Relaxed structures from a DFT study of Ru on Si's site in a stack of amorphous SiO2 between Ru(0001) electrodes with 1.1 more O per nm²

They can include metastable forms and reference structures, such as a clean host or a free molecule. Learned potentials proposed many of the starting structures, and made any amorphous part.

A periodic cell (O74Ru76Si35), relaxed in r2SCAN:
185
Lattice="9.7515 0 0 0.3751 9.7442 0 0.5397 -0.2174 29.5115" pbc="T T T"
Ru 2.172 1.205 0.034
Ru 4.809 1.871 0.012
Ru 0.279 3.171 0.04
Ru 2.968 3.821 0.05
Ru 8.229 5.068 0.029
Ru 9.335 0.506 0.089
Ru 7.443 2.508 0.076
Ru 5.597 4.457 0.081
Ru 1.131 5.761 0.084
Ru 3.668 6.348 0.053
Ru 6.342 7.008 0.098
Ru 8.978 7.695 0.104
Ru 1.837 8.378 0.107
Ru 4.48 8.925 0.084
Ru 7.098 9.614 0.119
Ru 1.075 0.122 2.139
Ru 3.692 0.761 2.094
Ru 6.32 1.422 2.095
Ru 8.96 2.053 2.128
Ru 1.826 2.712 2.076
Ru 4.447 3.353 2.083
Ru 7.079 4.017 2.12
Ru 9.702 4.656 2.114
Ru 2.582 5.3 2.149
Ru 5.213 5.954 2.119
Ru 7.822 6.603 2.127
Ru 3.336 7.898 2.147
Ru 5.962 8.548 2.136
Ru 8.593 9.206 2.142
Ru 0.673 7.238 2.161
Ru 4.827 1.851 4.229
Ru 2.96 3.783 4.245
Ru 9.327 0.557 4.28
Ru 2.211 1.202 4.281
Ru 7.449 2.491 4.258
Ru 0.33 3.149 4.276
Ru 5.578 4.445 4.265
Ru 8.213 5.099 4.281
Ru 1.073 5.735 4.272
Ru 3.707 6.387 4.264
Ru 6.33 7.033 4.279
Ru 8.953 7.689 4.274
Ru 1.824 8.332 4.289
Ru 4.457 8.997 4.265
Ru 7.072 9.642 4.264
Ru 1.072 0.098 6.407
Ru 3.709 0.742 6.429
Ru 6.32 1.397 6.426
Ru 8.96 2.064 6.433
Ru 1.812 2.709 6.423
Ru 4.45 3.361 6.419
Ru 7.072 4.014 6.422
Ru 9.702 4.652 6.383
Ru 2.552 5.303 6.439
Ru 5.221 5.951 6.427
Ru 0.698 7.239 6.449
Ru 3.328 7.913 6.433
Ru 5.949 8.544 6.357
Ru 8.561 9.226 6.408
Ru 7.807 6.592 6.486
Ru 4.808 1.891 8.449
Ru 6.767 -0.026 8.535
Ru 9.284 0.575 8.475
Ru 2.241 1.221 8.474
Ru 7.407 2.458 8.453
Ru 0.374 2.991 8.53
Ru 2.996 3.774 8.455
Ru 5.579 4.448 8.488
Ru 3.665 6.345 8.456
Ru 8.945 7.752 8.545
Ru 1.862 8.311 8.49
Ru 4.329 9.027 8.531
Ru 8.143 5.092 8.609
Ru 1.156 5.795 8.562
Ru 6.334 6.962 8.573
O 9.8 4.531 9.649
O 5.886 8.609 9.622
Ru 8.389 6.751 10.551
O 10.013 6.874 11.601
O 6.924 6.829 11.8
O 5.632 9.012 12.539
O 2.796 0.534 12.897
O 4.467 6.577 12.867
Si 5.872 7.416 12.856
Si 0.939 6.764 13.041
O 2.056 5.563 13.05
Si 4.336 0.237 13.437
O 1.714 8.119 13.498
Si 3.522 5.597 13.758
O 5.085 1.609 13.859
O 4.302 4.175 13.907
O 9.494 6.615 14.13
Si 2.561 9.311 14.114
O 6.414 7.3 14.382
O 0.479 2.629 14.661
O 8.032 4.355 14.652
O 4.104 9.026 14.661
Si 4.517 2.832 14.787
O 1.395 0.342 15.292
O 3.077 2.379 15.33
Si 8.795 5.736 15.256
O 3.155 6.122 15.256
Si 9.122 3.46 15.479
Si 1.588 1.916 15.628
Si 6.457 7.28 15.988
O 5.492 3.028 16.067
O 9.874 4.819 16.074
O 7.876 6.555 16.289
O 6.504 8.768 16.612
O 8.607 2.514 16.714
Si 3.617 6.534 16.729
O 5.251 6.459 16.712
O 3.164 8.047 17.117
O 1.323 2.359 17.179
Si 5.741 2.715 17.641
O 6.431 1.27 17.896
O 2.904 5.64 17.903
Si 9.669 2.613 17.976
Si 6.337 9.487 18.046
O 6.695 3.811 18.316
O 4.314 2.792 18.407
O 4.802 9.573 18.526
Si 3.502 8.649 18.583
O 9.312 4.048 18.668
O 2.281 9.555 19.059
O 9.712 1.541 19.193
O 7.127 8.658 19.179
Si 7.834 4.433 19.251
O 7.471 6.002 19.296
Si 2.943 5.986 19.513
O 3.801 7.379 19.58
Si 1.315 1.018 19.941
Si 3.755 3.076 19.887
O 2.365 2.256 20.091
Si 7.623 7.413 20.056
O 3.555 4.657 20.175
O 9.193 7.622 20.299
O 1.63 6.328 20.395
O 7.835 3.806 20.751
O 4.882 2.667 20.995
Si 10.151 6.816 21.313
O 0.943 0.383 21.366
O 6.865 7.299 21.496
O 9.469 5.493 21.968
Si 8.572 4.155 22.138
O 3.64 1.037 22.487
Si 4.696 2.262 22.536
O 10.356 7.87 22.532
O 9.47 2.923 22.711
Si 1.343 9.302 22.746
Si 6.754 7.888 22.993
O 7.795 9.154 23.117
O 7.395 4.376 23.22
O 5.277 8.503 23.22
O 6.002 1.648 23.258
O 2.749 8.72 23.285
O 4.138 3.508 23.424
Si 4.091 9.534 23.512
O 0.562 0.679 23.868
Si 6.97 0.644 24.078
Si 9.555 2.094 24.112
O 6.991 6.757 24.136
O 8.105 1.618 24.648
Si 7.098 5.194 24.573
Si 4.22 4.124 24.919
O 3.803 0.495 24.973
O 3.282 5.407 25.148
O 5.736 4.597 25.224
O 6.305 -0.157 25.31
O 10.146 3.076 25.273
O 8.26 4.943 25.662
O 3.658 2.98 25.963
O 0.938 5.537 26.238
Si 3.798 1.42 26.286
Si 9.63 4.302 26.251
Si 2.469 6.023 26.414
O 2.675 7.653 26.368
Si 6.303 9.539 26.866
O 5.231 1.29 27.12
O 2.682 0.617 27.199
O 5.001 8.564 27.268
Si 3.288 8.677 27.501
O 7.628 9.183 27.652
O 9.412 3.75 27.771
O 3.004 5.44 27.854

A periodic cell (O74Ru76Si35), relaxed in r2SCAN:
185
Lattice="9.7515 0 0 0.3751 9.7442 0 0.5397 -0.2174 29.5115" pbc="T T T"
Ru 2.127 1.199 0.038
Ru 4.766 1.861 0.02
Ru 0.233 3.162 0.04
Ru 8.18 5.061 0.031
Ru 9.293 0.5 0.094
Ru 7.398 2.496 0.087
Ru 2.922 3.814 0.054
Ru 5.553 4.45 0.086
Ru 1.088 5.753 0.083
Ru 3.624 6.341 0.061
Ru 6.298 6.999 0.104
Ru 8.933 7.689 0.107
Ru 1.797 8.374 0.108
Ru 4.438 8.921 0.089
Ru 7.057 9.606 0.131
Ru 1.027 0.114 2.143
Ru 3.645 0.753 2.102
Ru 6.275 1.414 2.106
Ru 8.914 2.042 2.129
Ru 1.779 2.703 2.081
Ru 4.398 3.345 2.092
Ru 7.031 4.009 2.126
Ru 9.656 4.649 2.117
Ru 5.167 5.946 2.123
Ru 7.775 6.594 2.131
Ru 5.916 8.54 2.146
Ru 2.533 5.293 2.155
Ru 0.629 7.228 2.158
Ru 3.292 7.892 2.152
Ru 8.549 9.2 2.151
Ru 4.779 1.84 4.239
Ru 9.28 0.55 4.287
Ru 2.16 1.196 4.287
Ru 7.407 2.47 4.271
Ru 0.282 3.137 4.276
Ru 2.907 3.768 4.255
Ru 5.521 4.436 4.269
Ru 8.161 5.091 4.288
Ru 1.025 5.732 4.281
Ru 3.661 6.376 4.27
Ru 6.28 7.021 4.284
Ru 8.911 7.678 4.276
Ru 1.776 8.321 4.294
Ru 4.407 8.987 4.272
Ru 7.025 9.631 4.275
Ru 1.022 0.089 6.417
Ru 3.653 0.735 6.439
Ru 6.271 1.383 6.434
Ru 8.916 2.06 6.447
Ru 1.749 2.7 6.442
Ru 4.388 3.35 6.423
Ru 6.997 3.983 6.405
Ru 9.665 4.632 6.384
Ru 2.511 5.294 6.442
Ru 5.166 5.949 6.446
Ru 3.275 7.901 6.439
Ru 5.895 8.536 6.361
Ru 8.507 9.213 6.428
Ru 7.751 6.597 6.474
Ru 0.648 7.239 6.453
Ru 6.711 -0.048 8.541
Ru 9.25 0.552 8.475
Ru 2.171 1.197 8.478
Ru 4.75 1.882 8.458
Ru 7.369 2.43 8.462
Ru 0.286 3.076 8.546
Ru 2.925 3.751 8.469
Ru 5.514 4.434 8.488
Ru 8.066 5.049 8.502
Ru 3.599 6.331 8.47
Ru 8.917 7.691 8.548
Ru 1.812 8.336 8.5
Ru 4.294 9.012 8.536
Ru 1.091 5.804 8.557
Ru 6.314 6.928 8.594
O 5.849 8.572 9.631
O 9.586 4.852 9.817
Ru 8.486 6.43 10.579
O 10.094 6.934 11.609
O 7.122 6.918 11.844
O 5.749 9.031 12.565
O 2.899 0.546 12.892
O 4.609 6.586 12.853
Si 6.011 7.436 12.876
O 2.167 5.606 13.036
Si 1.027 6.794 13.037
Si 4.435 0.25 13.447
O 1.807 8.146 13.499
Si 3.634 5.629 13.742
O 5.166 1.631 13.872
O 4.398 4.198 13.894
Si 2.653 9.336 14.113
O 9.608 6.63 14.157
O 6.512 7.315 14.413
O 0.526 2.644 14.655
O 8.101 4.398 14.66
O 4.192 9.048 14.67
Si 4.584 2.858 14.783
O 3.272 6.151 15.244
O 1.48 0.371 15.284
O 3.13 2.431 15.31
Si 8.887 5.764 15.276
Si 9.177 3.481 15.48
Si 1.648 1.947 15.619
Si 6.55 7.3 16.019
O 5.546 3.045 16.075
O 9.949 4.823 16.089
O 7.974 6.583 16.317
O 6.584 8.792 16.633
O 8.656 2.534 16.711
O 5.338 6.484 16.741
Si 3.703 6.555 16.728
O 3.231 8.063 17.114
O 1.376 2.38 17.172
Si 5.789 2.734 17.648
O 6.485 1.294 17.918
O 2.978 5.658 17.894
Si 9.72 2.633 17.97
Si 6.39 9.511 18.064
O 6.741 3.837 18.311
O 4.361 2.809 18.411
O 4.85 9.597 18.526
Si 3.555 8.667 18.582
O 9.358 4.064 18.671
O 2.329 9.566 19.059
O 9.76 1.554 19.182
O 7.16 8.678 19.207
Si 7.879 4.449 19.251
O 7.507 6.015 19.307
Si 2.994 6.003 19.505
O 3.852 7.397 19.581
Si 1.358 1.03 19.936
Si 3.796 3.09 19.889
O 2.407 2.269 20.091
Si 7.661 7.425 20.067
O 3.595 4.672 20.175
O 9.234 7.63 20.291
O 1.675 6.345 20.38
O 7.873 3.81 20.746
O 4.917 2.682 21.003
Si 10.193 6.821 21.302
O 0.973 0.397 21.361
O 6.911 7.306 21.511
O 9.515 5.494 21.954
Si 8.602 4.167 22.135
O 3.666 1.042 22.48
Si 4.715 2.273 22.54
O 10.383 7.877 22.523
O 9.487 2.932 22.724
Si 1.366 9.311 22.738
Si 6.78 7.898 23.004
O 7.815 9.167 23.137
O 7.415 4.404 23.203
O 5.3 8.512 23.219
O 6.016 1.665 23.28
O 2.77 8.729 23.281
O 4.135 3.512 23.423
Si 4.112 9.542 23.508
O 0.575 0.681 23.864
Si 6.982 0.656 24.095
Si 9.571 2.096 24.119
O 7.004 6.768 24.152
Si 7.109 5.199 24.567
O 8.123 1.625 24.662
Si 4.224 4.129 24.919
O 3.812 0.503 24.97
O 5.744 4.597 25.209
O 3.292 5.414 25.158
O 6.309 -0.145 25.324
O 10.165 3.071 25.285
O 8.263 4.93 25.658
O 3.662 2.985 25.964
O 0.935 5.538 26.23
Si 3.791 1.423 26.285
Si 9.634 4.298 26.252
Si 2.463 6.025 26.415
O 2.659 7.655 26.372
Si 6.287 9.536 26.875
O 5.216 1.287 27.134
O 2.666 0.621 27.189
O 4.981 8.565 27.271
Si 3.267 8.684 27.503
O 7.604 9.164 27.666
O 9.408 3.756 27.774
O 2.982 5.44 27.86

A periodic cell (O74Ru76Si35), relaxed in r2SCAN:
185
Lattice="9.7515 0 0 0.3751 9.7442 0 0.5397 -0.2174 29.5115" pbc="T T T"
Ru 2.181 1.262 0.115
Ru 4.821 1.935 0.102
Ru 0.289 3.228 0.12
Ru 2.977 3.894 0.133
Ru 8.234 5.129 0.108
Ru 3.676 6.414 0.149
Ru 9.35 0.57 0.181
Ru 7.458 2.577 0.159
Ru 5.611 4.518 0.169
Ru 1.14 5.822 0.169
Ru 6.358 7.073 0.189
Ru 8.99 7.763 0.195
Ru 1.85 8.439 0.198
Ru 4.488 8.993 0.172
Ru 7.11 9.68 0.198
Ru 1.084 0.193 2.227
Ru 3.705 0.83 2.179
Ru 6.333 1.492 2.178
Ru 8.973 2.125 2.217
Ru 1.841 2.781 2.159
Ru 4.455 3.416 2.174
Ru 7.094 4.087 2.2
Ru 9.715 4.72 2.209
Ru 2.592 5.368 2.236
Ru 5.221 6.024 2.212
Ru 7.838 6.671 2.216
Ru 3.354 7.966 2.236
Ru 5.98 8.62 2.236
Ru 8.602 9.268 2.234
Ru 0.681 7.306 2.252
Ru 4.848 1.909 4.334
Ru 6.722 -0.019 4.356
Ru 9.343 0.625 4.367
Ru 2.225 1.286 4.353
Ru 7.473 2.571 4.354
Ru 0.344 3.219 4.371
Ru 2.964 3.869 4.365
Ru 5.594 4.507 4.35
Ru 8.227 5.168 4.385
Ru 1.092 5.805 4.366
Ru 3.713 6.456 4.374
Ru 6.337 7.112 4.379
Ru 8.976 7.764 4.407
Ru 1.838 8.412 4.373
Ru 4.464 9.067 4.356
Ru 1.087 0.183 6.524
Ru 3.71 0.842 6.51
Ru 6.324 1.493 6.497
Ru 8.965 2.15 6.533
Ru 1.843 2.792 6.52
Ru 4.452 3.428 6.501
Ru 7.085 4.092 6.507
Ru 9.733 4.748 6.544
Ru 2.553 5.379 6.544
Ru 5.176 5.996 6.499
Ru 7.86 6.673 6.527
Ru 0.727 7.315 6.543
Ru 3.347 7.99 6.508
Ru 5.957 8.679 6.488
Ru 8.585 9.282 6.522
Ru 4.82 1.912 8.549
Ru 6.146 7.169 8.527
Ru 9.369 0.676 8.553
Ru 2.208 1.287 8.575
Ru 7.45 2.548 8.552
Ru 0.372 3.213 8.579
Ru 2.994 3.86 8.569
Ru 5.616 4.535 8.636
Ru 8.219 5.057 8.632
Ru 3.687 6.446 8.564
Ru 9.028 7.863 8.643
Ru 1.863 8.458 8.58
Ru 4.451 9.114 8.578
Ru 7.116 9.673 8.646
Ru 1.06 5.881 8.771
O 6.946 4.796 10.168
O 8.052 8.705 10.189
Ru 7.459 6.769 10.32
O 0.83 6.432 10.834
O 6.945 6.88 12.15
O 5.223 8.937 12.188
Si 1.025 6.478 12.433
O 2.471 0.513 12.644
O 2.148 5.367 12.865
Si 5.695 7.524 12.9
O 4.515 6.42 12.997
O 1.488 7.952 13.03
Si 4.006 0.167 13.18
O 9.416 6.189 13.309
O 4.865 1.441 13.697
Si 3.485 5.444 13.766
Si 2.226 9.166 13.763
O 4.204 4.008 13.999
O 7.923 4.11 14.286
O 3.748 8.891 14.333
O 6.147 7.986 14.38
O 0.363 2.47 14.49
Si 8.711 5.563 14.608
Si 4.381 2.595 14.758
O 1.089 0.132 15.012
O 2.941 2.068 15.241
O 3.014 6.036 15.206
Si 9.015 3.366 15.25
Si 1.41 1.677 15.447
O 7.796 6.489 15.548
O 9.759 4.798 15.628
Si 6.474 7.369 15.82
O 5.384 2.718 16.035
O 5.239 6.514 16.473
O 8.496 2.528 16.564
Si 3.6 6.53 16.61
O 6.834 8.583 16.814
O 1.17 2.158 16.997
O 3.113 8.026 17.024
Si 5.717 2.593 17.625
Si 9.571 2.554 17.827
O 2.984 5.619 17.831
O 6.493 1.204 17.975
Si 6.405 9.413 18.12
O 6.633 3.768 18.245
O 4.816 9.524 18.324
O 4.306 2.695 18.416
O 9.243 4.018 18.497
Si 3.491 8.648 18.471
O 2.311 9.6 18.968
O 9.679 1.546 19.108
Si 7.792 4.405 19.16
O 7.391 5.976 19.236
Si 2.981 5.983 19.434
O 7.002 8.661 19.413
O 3.804 7.4 19.495
Si 1.294 1.036 19.857
Si 3.744 3.063 19.876
O 2.322 2.29 20.056
O 3.593 4.66 20.116
Si 7.575 7.334 20.102
O 9.161 7.525 20.231
O 1.648 6.315 20.297
O 7.872 3.813 20.681
O 4.845 2.651 21.012
Si 10.173 6.777 21.236
O 0.944 0.373 21.281
O 6.904 7.153 21.579
O 9.537 5.449 21.924
Si 8.59 4.146 22.09
O 10.366 7.862 22.43
O 3.618 1.028 22.524
Si 4.679 2.247 22.556
O 9.457 2.906 22.698
Si 1.346 9.295 22.667
Si 6.742 7.828 23.039
O 7.774 9.103 23.147
O 7.42 4.4 23.179
O 5.268 8.472 23.222
O 2.735 8.703 23.248
O 5.982 1.612 23.279
O 4.139 3.505 23.44
Si 4.078 9.504 23.523
O 0.547 0.657 23.798
Si 6.957 0.607 24.096
Si 9.548 2.068 24.093
O 6.954 6.722 24.212
O 8.103 1.585 24.636
Si 7.127 5.145 24.578
Si 4.252 4.089 24.948
O 3.786 0.433 25.003
O 5.793 4.486 25.234
O 3.377 5.406 25.238
O 10.144 3.019 25.286
O 6.313 -0.181 25.354
O 8.308 4.907 25.651
O 3.64 2.943 25.96
Si 3.789 1.387 26.3
Si 9.659 4.254 26.277
O 1 5.464 26.266
Si 2.513 5.99 26.485
O 2.691 7.624 26.456
Si 5.932 -0.197 26.914
O 5.223 1.293 27.135
O 2.683 0.606 27.243
O 5.014 8.569 27.35
Si 3.297 8.675 27.571
O 7.623 9.225 27.731
O 9.425 3.756 27.821
O 3.027 5.43 27.947

A periodic cell (O74Ru76Si35), relaxed in r2SCAN:
185
Lattice="9.7515 0 0 0.3751 9.7442 0 0.5397 -0.2174 29.5115" pbc="T T T"
Ru 2.16 1.253 0.05
Ru 4.798 1.925 0.033
Ru 9.321 0.561 0.11
Ru 7.436 2.564 0.097
Ru 0.261 3.223 0.063
Ru 2.949 3.876 0.073
Ru 5.579 4.506 0.103
Ru 8.208 5.122 0.051
Ru 1.111 5.813 0.1
Ru 3.656 6.4 0.077
Ru 6.326 7.061 0.122
Ru 8.968 7.75 0.124
Ru 1.823 8.43 0.132
Ru 4.463 8.98 0.111
Ru 7.088 9.665 0.14
Ru 3.678 0.815 2.117
Ru 6.308 1.479 2.11
Ru 8.942 2.113 2.145
Ru 1.812 2.77 2.097
Ru 4.424 3.409 2.107
Ru 7.065 4.071 2.139
Ru 9.689 4.712 2.148
Ru 5.197 6.009 2.145
Ru 7.81 6.656 2.146
Ru 1.057 0.178 2.161
Ru 2.562 5.35 2.173
Ru 0.655 7.29 2.185
Ru 3.321 7.954 2.171
Ru 5.949 8.605 2.162
Ru 8.58 9.259 2.163
Ru 4.81 1.907 4.242
Ru 9.312 0.615 4.295
Ru 2.196 1.261 4.288
Ru 7.438 2.546 4.294
Ru 0.308 3.202 4.314
Ru 2.938 3.841 4.308
Ru 5.557 4.506 4.282
Ru 8.188 5.157 4.312
Ru 1.058 5.799 4.311
Ru 3.695 6.446 4.28
Ru 6.314 7.094 4.294
Ru 8.94 7.742 4.303
Ru 1.811 8.394 4.305
Ru 4.438 9.055 4.282
Ru 7.056 9.708 4.285
Ru 1.052 0.165 6.436
Ru 8.924 2.119 6.429
Ru 1.801 2.766 6.436
Ru 4.443 3.415 6.42
Ru 7.043 4.062 6.428
Ru 0.674 7.326 6.447
Ru 3.302 7.973 6.449
Ru 5.937 8.608 6.373
Ru 8.538 9.278 6.446
Ru 3.688 0.823 6.459
Ru 6.304 1.465 6.464
Ru 9.673 4.717 6.463
Ru 2.555 5.363 6.456
Ru 5.2 6.019 6.469
Ru 7.797 6.662 6.479
Ru 9.269 0.597 8.485
Ru 2.218 1.203 8.491
Ru 4.769 1.966 8.474
Ru 7.472 2.551 8.492
Ru 5.513 4.526 8.502
Ru 3.68 6.438 8.481
Ru 1.829 8.421 8.504
Ru 4.333 9.094 8.536
Ru 6.745 0.044 8.555
Ru 0.326 3.243 8.565
Ru 2.902 3.859 8.568
Ru 8.126 5.105 8.614
Ru 1.083 5.755 8.596
Ru 6.31 7.04 8.585
Ru 9.003 7.795 8.563
O 5.879 8.662 9.645
O 1.469 4.234 9.905
Ru 8.396 6.536 10.491
O 9.989 6.708 11.567
O 6.965 6.702 11.793
O 5.688 8.915 12.532
O 2.852 0.461 12.826
O 4.499 6.49 12.848
Si 5.915 7.311 12.838
O 2.077 5.496 13.042
Si 0.951 6.683 12.998
Si 4.376 0.148 13.406
O 1.725 8.068 13.369
Si 3.544 5.526 13.745
O 5.115 1.523 13.851
O 4.31 4.097 13.903
Si 2.574 9.243 14.023
O 9.539 6.584 14.13
O 6.445 7.208 14.371
O 0.498 2.585 14.632
O 8.062 4.325 14.636
O 4.1 8.938 14.608
Si 4.536 2.748 14.773
O 1.39 0.273 15.193
Si 8.829 5.699 15.248
O 3.183 6.077 15.238
O 3.097 2.28 15.306
Si 9.148 3.42 15.457
Si 1.597 1.835 15.58
Si 6.482 7.22 15.977
O 5.508 2.963 16.054
O 9.905 4.772 16.06
O 7.911 6.516 16.287
O 6.503 8.718 16.581
O 8.623 2.47 16.685
O 5.276 6.4 16.705
Si 3.641 6.49 16.713
O 1.333 2.259 17.138
O 3.197 8.006 17.105
Si 5.769 2.664 17.63
O 6.458 1.217 17.878
Si 9.689 2.545 17.945
O 2.918 5.601 17.887
Si 6.355 9.435 18.02
O 6.727 3.758 18.308
O 4.345 2.747 18.401
O 4.826 9.533 18.519
O 9.343 3.98 18.649
Si 3.531 8.6 18.576
O 7.15 8.592 19.137
O 2.305 9.487 19.076
O 9.733 1.475 19.166
Si 7.871 4.375 19.244
O 7.513 5.944 19.308
Si 2.96 5.946 19.497
O 3.841 7.325 19.563
Si 1.333 0.968 19.93
Si 3.772 3.031 19.875
Si 7.647 7.371 20.044
O 2.385 2.205 20.066
O 3.555 4.61 20.16
O 9.213 7.6 20.291
O 1.654 6.31 20.381
O 7.879 3.75 20.747
O 4.893 2.638 20.996
Si 10.175 6.795 21.302
O 0.95 0.368 21.368
O 6.882 7.291 21.485
O 9.494 5.469 21.951
Si 8.599 4.131 22.134
O 3.628 1.049 22.513
Si 4.7 2.262 22.544
O 10.374 7.847 22.525
O 9.498 2.913 22.734
Si 1.352 9.285 22.747
Si 6.762 7.882 22.982
O 7.803 9.146 23.125
O 7.413 4.371 23.204
O 5.289 8.512 23.203
O 5.998 1.638 23.276
O 2.76 8.71 23.289
O 4.155 3.525 23.416
Si 4.097 9.532 23.518
O 0.563 0.655 23.875
Si 6.972 0.633 24.088
Si 9.566 2.075 24.13
O 6.987 6.746 24.123
Si 7.118 5.184 24.561
O 8.11 1.608 24.654
Si 4.241 4.129 24.918
O 3.808 0.476 24.988
O 5.766 4.575 25.222
O 3.327 5.425 25.174
O 6.312 -0.169 25.325
O 10.151 3.049 25.304
O 8.288 4.947 25.643
O 3.657 2.981 25.946
O 0.968 5.518 26.237
Si 3.799 1.425 26.285
Si 9.643 4.297 26.259
Si 2.489 6.026 26.43
O 2.677 7.658 26.394
Si 5.925 -0.192 26.88
O 5.231 1.306 27.12
O 2.68 0.637 27.208
O 4.996 8.584 27.297
Si 3.281 8.698 27.519
O 7.619 9.201 27.678
O 9.409 3.78 27.792
O 3.011 5.453 27.882

A periodic cell (O74Ru76Si35), relaxed in r2SCAN:
185
Lattice="9.7515 0 0 0.3751 9.7442 0 0.5397 -0.2174 29.5115" pbc="T T T"
Ru 4.78 1.908 0.036
Ru 9.301 0.544 0.113
Ru 2.14 1.242 0.051
Ru 7.407 2.548 0.11
Ru 0.241 3.208 0.059
Ru 2.929 3.863 0.075
Ru 5.564 4.497 0.106
Ru 8.187 5.108 0.051
Ru 1.091 5.797 0.099
Ru 3.636 6.384 0.079
Ru 6.308 7.048 0.125
Ru 8.941 7.737 0.128
Ru 1.804 8.414 0.126
Ru 4.445 8.967 0.109
Ru 7.067 9.655 0.147
Ru 3.655 0.801 2.112
Ru 6.286 1.467 2.124
Ru 1.787 2.755 2.095
Ru 4.404 3.395 2.109
Ru 7.046 4.056 2.147
Ru 9.664 4.694 2.15
Ru 5.177 5.995 2.149
Ru 1.037 0.16 2.156
Ru 8.919 2.102 2.152
Ru 2.541 5.339 2.172
Ru 7.79 6.641 2.15
Ru 0.635 7.275 2.185
Ru 3.3 7.939 2.169
Ru 5.925 8.587 2.162
Ru 8.558 9.244 2.17
Ru 4.786 1.896 4.248
Ru 9.292 0.599 4.291
Ru 2.172 1.245 4.282
Ru 7.414 2.53 4.32
Ru 0.289 3.188 4.318
Ru 2.916 3.826 4.286
Ru 5.53 4.488 4.286
Ru 8.169 5.141 4.329
Ru 1.033 5.781 4.295
Ru 3.672 6.431 4.283
Ru 6.289 7.073 4.299
Ru 8.916 7.731 4.308
Ru 1.788 8.379 4.304
Ru 4.415 9.04 4.282
Ru 7.032 9.687 4.285
Ru 1.032 0.155 6.432
Ru 6.262 1.438 6.425
Ru 8.917 2.101 6.446
Ru 1.794 2.75 6.415
Ru 4.405 3.41 6.446
Ru 7.016 4.05 6.448
Ru 2.518 5.34 6.449
Ru 3.285 7.962 6.447
Ru 5.91 8.587 6.384
Ru 8.511 9.274 6.433
Ru 3.657 0.799 6.459
Ru 9.661 4.709 6.477
Ru 5.181 6 6.473
Ru 7.764 6.658 6.477
Ru 0.649 7.29 6.451
Ru 6.72 0.036 8.543
Ru 9.259 0.53 8.484
Ru 2.192 1.245 8.489
Ru 4.766 1.946 8.47
Ru 2.876 3.837 8.491
Ru 5.447 4.523 8.521
Ru 1.08 5.825 8.545
Ru 3.619 6.385 8.476
Ru 1.8 8.418 8.499
Ru 4.293 9.08 8.543
Ru 7.472 2.527 8.55
Ru 9.994 3.204 8.558
Ru 6.289 7.01 8.591
Ru 8.936 7.775 8.58
Ru 8.133 5.043 8.684
O 5.858 8.65 9.628
O 8.569 3.496 9.935
Ru 8.463 6.651 10.526
O 10.124 6.695 11.51
O 7.002 6.756 11.793
O 5.694 8.946 12.516
O 2.858 0.475 12.837
O 4.537 6.507 12.848
Si 5.94 7.35 12.835
O 2.129 5.489 13.043
Si 1.008 6.678 12.982
Si 4.388 0.17 13.404
O 1.756 8.063 13.397
O 5.132 1.539 13.849
Si 3.594 5.539 13.752
O 4.362 4.114 13.908
Si 2.597 9.252 14.039
O 9.547 6.56 14.06
O 6.472 7.257 14.366
O 0.508 2.583 14.626
O 8.069 4.327 14.63
O 4.128 8.956 14.612
Si 4.561 2.761 14.776
O 1.417 0.283 15.21
Si 8.85 5.704 15.212
O 3.222 6.09 15.24
O 3.111 2.308 15.294
Si 9.162 3.427 15.447
Si 1.615 1.852 15.579
O 9.93 4.785 16.027
Si 6.519 7.248 15.972
O 5.527 2.963 16.062
O 7.951 6.539 16.255
O 6.547 8.739 16.592
O 8.642 2.488 16.685
O 5.315 6.424 16.7
Si 3.679 6.506 16.715
O 1.353 2.284 17.135
O 3.224 8.019 17.104
Si 5.789 2.676 17.638
O 6.485 1.234 17.896
Si 9.709 2.567 17.943
O 2.959 5.615 17.888
Si 6.381 9.452 18.031
O 6.743 3.778 18.305
O 4.364 2.759 18.407
O 4.847 9.549 18.513
O 9.361 4.005 18.64
Si 3.552 8.618 18.575
O 2.326 9.511 19.066
O 9.753 1.499 19.164
Si 7.888 4.394 19.239
O 7.165 8.611 19.156
O 7.522 5.962 19.303
Si 2.986 5.961 19.499
O 3.858 7.347 19.567
Si 1.351 0.985 19.928
Si 3.791 3.046 19.881
O 2.402 2.224 20.07
Si 7.662 7.382 20.051
O 3.581 4.627 20.164
O 9.231 7.603 20.287
O 1.674 6.319 20.378
O 7.897 3.765 20.739
O 4.91 2.649 21.002
Si 10.193 6.8 21.3
O 0.966 0.375 21.361
O 6.901 7.295 21.492
O 9.514 5.474 21.951
Si 8.611 4.14 22.132
O 3.645 1.049 22.506
Si 4.71 2.266 22.547
O 10.385 7.856 22.52
O 9.503 2.917 22.733
Si 1.364 9.293 22.742
Si 6.773 7.886 22.988
O 7.812 9.152 23.133
O 7.42 4.382 23.196
O 5.299 8.514 23.206
O 6.009 1.645 23.281
O 2.77 8.715 23.285
O 4.154 3.524 23.418
Si 4.108 9.536 23.517
O 0.573 0.662 23.869
Si 6.98 0.639 24.095
Si 9.574 2.08 24.129
O 6.993 6.75 24.129
Si 7.121 5.186 24.558
O 8.12 1.612 24.658
Si 4.241 4.13 24.919
O 3.812 0.485 24.984
O 5.768 4.574 25.216
O 3.329 5.428 25.174
O 6.313 -0.159 25.329
O 10.161 3.054 25.3
O 8.289 4.942 25.64
O 3.657 2.985 25.948
O 0.965 5.527 26.226
Si 3.794 1.427 26.286
Si 9.647 4.301 26.256
Si 2.487 6.03 26.428
O 2.675 7.661 26.39
Si 5.921 -0.188 26.884
O 5.224 1.308 27.126
O 2.673 0.636 27.203
O 4.992 8.585 27.293
Si 3.277 8.699 27.519
O 7.616 9.212 27.683
O 9.413 3.788 27.788
O 2.998 5.453 27.88
